Relaxed structures: AgGa2AsSe2

In AgGa2AsSe2, every Ga atom was replaced by Al or Sc. Each began in the structure of AgGa2AsSe2, and the atoms and the lattice relaxed within its symmetry.

AgGa2AsSe2 (I-4m2), relaxed in LDA (VASP):
{"group": "I-4m2", "cell": {"a": 3.957, "c": 17.752}, "sites": [["Ag", "2a", 0, 0, 0], ["As", "2c", 0, 0.5, 0.25], ["Ga", "4e", 0, 0, 0.3286], ["Se", "4f", 0, 0.5, 0.5916]]}

AgGa2AsSe2 (I-4m2), relaxed in BEEF-vdW (VASP):
{"group": "I-4m2", "cell": {"a": 4.072, "c": 18.645}, "sites": [["Ag", "2a", 0, 0, 0], ["As", "2c", 0, 0.5, 0.25], ["Ga", "4e", 0, 0, 0.3271], ["Se", "4f", 0, 0.5, 0.5951]]}

AgGa2AsSe2 (I-4m2), relaxed in r2SCAN+SOC (our DFT code):
{"group": "I-4m2", "cell": {"a": 3.987, "c": 18.284}, "sites": [["Ag", "2a", 0, 0, 0], ["As", "2c", 0, 0.5, 0.25], ["Ga", "4e", 0, 0, 0.3271], ["Se", "4f", 0, 0.5, 0.595]]}

AgGa2AsSe2 (I-4m2), relaxed in PBE0 (VASP):
{"group": "I-4m2", "cell": {"a": 3.985, "c": 18.374}, "sites": [["Ag", "2a", 0, 0, 0], ["As", "2c", 0, 0.5, 0.25], ["Ga", "4e", 0, 0, 0.327], ["Se", "4f", 0, 0.5, 0.5957]]}

AgGa2AsSe2 (I-4m2), relaxed in HSE06 (VASP):
{"group": "I-4m2", "cell": {"a": 3.993, "c": 18.352}, "sites": [["Ag", "2a", 0, 0, 0], ["As", "2c", 0, 0.5, 0.25], ["Ga", "4e", 0, 0, 0.327], ["Se", "4f", 0, 0.5, 0.5956]]}

AgGa2AsSe2 (I-4m2), relaxed in vdW-DF-C09 (SIESTA):
{"group": "I-4m2", "cell": {"a": 4.018, "c": 18.277}, "sites": [["Ag", "2a", 0, 0, 0], ["As", "2c", 0, 0.5, 0.25], ["Ga", "4e", 0, 0, 0.3279], ["Se", "4f", 0, 0.5, 0.5929]]}

AgAl2AsSe2 (I-4m2), relaxed in BEEF-vdW (VASP):
{"group": "I-4m2", "cell": {"a": 4.027, "c": 18.641}, "sites": [["Ag", "2a", 0, 0, 0], ["Al", "4e", 0, 0, 0.3271], ["As", "2c", 0, 0.5, 0.25], ["Se", "4f", 0, 0.5, 0.5975]]}

AgAl2AsSe2 (I-4m2), relaxed in r2SCAN+SOC (our DFT code):
{"group": "I-4m2", "cell": {"a": 3.978, "c": 18.266}, "sites": [["Ag", "2a", 0, 0, 0], ["Al", "4e", 0, 0, 0.3278], ["As", "2c", 0, 0.5, 0.25], ["Se", "4f", 0, 0.5, 0.5961]]}

AgAl2AsSe2 (I-4m2), relaxed in PBE0 (VASP):
{"group": "I-4m2", "cell": {"a": 3.973, "c": 18.341}, "sites": [["Ag", "2a", 0, 0, 0], ["Al", "4e", 0, 0, 0.3276], ["As", "2c", 0, 0.5, 0.25], ["Se", "4f", 0, 0.5, 0.5968]]}

AgAl2AsSe2 (I-4m2), relaxed in vdW-DF-C09 (SIESTA):
{"group": "I-4m2", "cell": {"a": 3.994, "c": 18.289}, "sites": [["Ag", "2a", 0, 0, 0], ["Al", "4e", 0, 0, 0.3284], ["As", "2c", 0, 0.5, 0.25], ["Se", "4f", 0, 0.5, 0.5945]]}

AgSc2AsSe2 (I-4m2), relaxed in LDA (VASP):
{"group": "I-4m2", "cell": {"a": 4.272, "c": 17.122}, "sites": [["Ag", "2a", 0, 0, 0], ["As", "2c", 0, 0.5, 0.25], ["Sc", "4e", 0, 0, 0.3359], ["Se", "4f", 0, 0.5, 0.584]]}

AgSc2AsSe2 (I-4m2), relaxed in BEEF-vdW (VASP):
{"group": "I-4m2", "cell": {"a": 4.36, "c": 18.254}, "sites": [["Ag", "2a", 0, 0, 0], ["As", "2c", 0, 0.5, 0.25], ["Sc", "4e", 0, 0, 0.3338], ["Se", "4f", 0, 0.5, 0.5889]]}

AgSc2AsSe2 (I-4m2), relaxed in r2SCAN+SOC (our DFT code):
{"group": "I-4m2", "cell": {"a": 4.319, "c": 17.861}, "sites": [["Ag", "2a", 0, 0, 0], ["As", "2c", 0, 0.5, 0.25], ["Sc", "4e", 0, 0, 0.3348], ["Se", "4f", 0, 0.5, 0.5866]]}

AgSc2AsSe2 (I-4m2), relaxed in PBE0 (VASP):
{"group": "I-4m2", "cell": {"a": 4.316, "c": 18.017}, "sites": [["Ag", "2a", 0, 0, 0], ["As", "2c", 0, 0.5, 0.25], ["Sc", "4e", 0, 0, 0.3344], ["Se", "4f", 0, 0.5, 0.5875]]}

AgSc2AsSe2 (I-4m2), relaxed in vdW-DF-C09 (SIESTA):
{"group": "I-4m2", "cell": {"a": 4.338, "c": 17.344}, "sites": [["Ag", "2a", 0, 0, 0], ["As", "2c", 0, 0.5, 0.25], ["Sc", "4e", 0, 0, 0.3348], ["Se", "4f", 0, 0.5, 0.5868]]}

AgSc2AsSe2 (I-4m2), held on the lattice of AgGa2AsSe2, relaxed in r2SCAN (our DFT code):
{"group": "I-4m2", "cell": {"a": 3.987, "c": 18.292}, "sites": [["Ag", "2a", 0, 0, 0], ["As", "2c", 0, 0.5, 0.25], ["Sc", "4e", 0, 0, 0.3349], ["Se", "4f", 0, 0.5, 0.5842]]}

AgSc2AsSe2 (I-4m2), held on the lattice of AgGa2AsSe2, relaxed in PBEsol (our DFT code):
{"group": "I-4m2", "cell": {"a": 3.989, "c": 17.974}, "sites": [["Ag", "2a", 0, 0, 0], ["As", "2c", 0, 0.5, 0.25], ["Sc", "4e", 0, 0, 0.3354], ["Se", "4f", 0, 0.5, 0.5831]]}

AgSc2AsSe2 (I-4m2), held on the lattice of AgGa2AsSe2, relaxed in BEEF-vdW (VASP):
{"group": "I-4m2", "cell": {"a": 4.072, "c": 18.645}, "sites": [["Ag", "2a", 0, 0, 0], ["As", "2c", 0, 0.5, 0.25], ["Sc", "4e", 0, 0, 0.3343], ["Se", "4f", 0, 0.5, 0.5861]]}

AgSc2AsSe2 (I-4m2), held on the lattice of AgGa2AsSe2, relaxed in r2SCAN+SOC (our DFT code):
{"group": "I-4m2", "cell": {"a": 3.987, "c": 18.284}, "sites": [["Ag", "2a", 0, 0, 0], ["As", "2c", 0, 0.5, 0.25], ["Sc", "4e", 0, 0, 0.335], ["Se", "4f", 0, 0.5, 0.5842]]}

AgSc2AsSe2 (I-4m2), held on the lattice of AgGa2AsSe2, relaxed in PBE0 (VASP):
{"group": "I-4m2", "cell": {"a": 3.985, "c": 18.375}, "sites": [["Ag", "2a", 0, 0, 0], ["As", "2c", 0, 0.5, 0.25], ["Sc", "4e", 0, 0, 0.3349], ["Se", "4f", 0, 0.5, 0.5846]]}

AgSc2AsSe2 (I-4m2), held on the lattice of AgGa2AsSe2, relaxed in HSE06 (VASP):
{"group": "I-4m2", "cell": {"a": 3.993, "c": 18.353}, "sites": [["Ag", "2a", 0, 0, 0], ["As", "2c", 0, 0.5, 0.25], ["Sc", "4e", 0, 0, 0.3349], ["Se", "4f", 0, 0.5, 0.5846]]}

AgSc2AsSe2 (I-4m2), held on the lattice of AgGa2AsSe2, relaxed in vdW-DF-C09 (SIESTA):
{"group": "I-4m2", "cell": {"a": 4.018, "c": 18.278}, "sites": [["Ag", "2a", 0, 0, 0], ["As", "2c", 0, 0.5, 0.25], ["Sc", "4e", 0, 0, 0.3345], ["Se", "4f", 0, 0.5, 0.5853]]}
